Relaxed structures from a DFT study of an adlayer of atomic C on Ru/Si-terminated CsCl-type RuSi(110)

They can include metastable forms and reference structures, such as a clean host or a free molecule. Learned potentials proposed many of the starting structures, and made any amorphous part.

A slab (32 Ru and 32 Si atoms), relaxed in rev-vdW-DF2 with the first 32 atoms held:
64
Lattice="10.1525 0 0 -3.3842 9.5719 0 0 0 22.5" pbc="T T F"
Ru 0.846 1.196 6
Si 3.384 1.196 6
Ru 5.922 1.196 6
Si 8.46 1.196 6
Si 0 3.59 6
Ru 2.538 3.59 6
Si 5.076 3.59 6
Ru 7.614 3.59 6
Ru -0.846 5.982 6
Si 1.692 5.982 6
Ru 4.23 5.982 6
Si 6.768 5.982 6
Si -1.692 8.375 6
Ru 0.846 8.375 6
Si 3.384 8.375 6
Ru 5.922 8.375 6
Si 0 0 8.072
Ru 2.538 0 8.072
Si 5.076 0 8.072
Ru 7.614 0 8.072
Ru -0.846 2.393 8.072
Si 1.692 2.393 8.072
Ru 4.23 2.393 8.072
Si 6.768 2.393 8.072
Si -1.692 4.786 8.072
Ru 0.846 4.786 8.072
Si 3.384 4.786 8.072
Ru 5.922 4.786 8.072
Ru -2.538 7.179 8.072
Si 0 7.179 8.072
Ru 2.538 7.179 8.072
Si 5.076 7.179 8.072
Ru 0.846 1.197 10.09
Ru 5.923 1.197 10.09
Ru 2.538 3.59 10.09
Ru 7.615 3.59 10.09
Ru -0.846 5.983 10.09
Ru 4.23 5.983 10.09
Ru 0.846 8.376 10.09
Ru 5.923 8.376 10.09
Si 3.384 1.196 10.183
Si 8.46 1.197 10.183
Si 0 3.589 10.183
Si 5.076 3.589 10.183
Si 1.692 5.982 10.183
Si 6.768 5.983 10.183
Si -1.692 8.376 10.183
Si 3.384 8.376 10.183
Ru 2.538 0 12.125
Ru 7.614 0 12.126
Ru -0.846 2.392 12.125
Ru 4.23 2.393 12.126
Ru 0.846 4.786 12.126
Ru 5.922 4.786 12.126
Ru -2.538 7.179 12.126
Ru 2.538 7.179 12.126
Si 0 0 12.272
Si 5.076 0 12.272
Si 1.692 2.393 12.272
Si 6.768 2.393 12.272
Si -1.692 4.786 12.272
Si 3.384 4.786 12.271
Si 0 7.179 12.272
Si 5.076 7.179 12.271
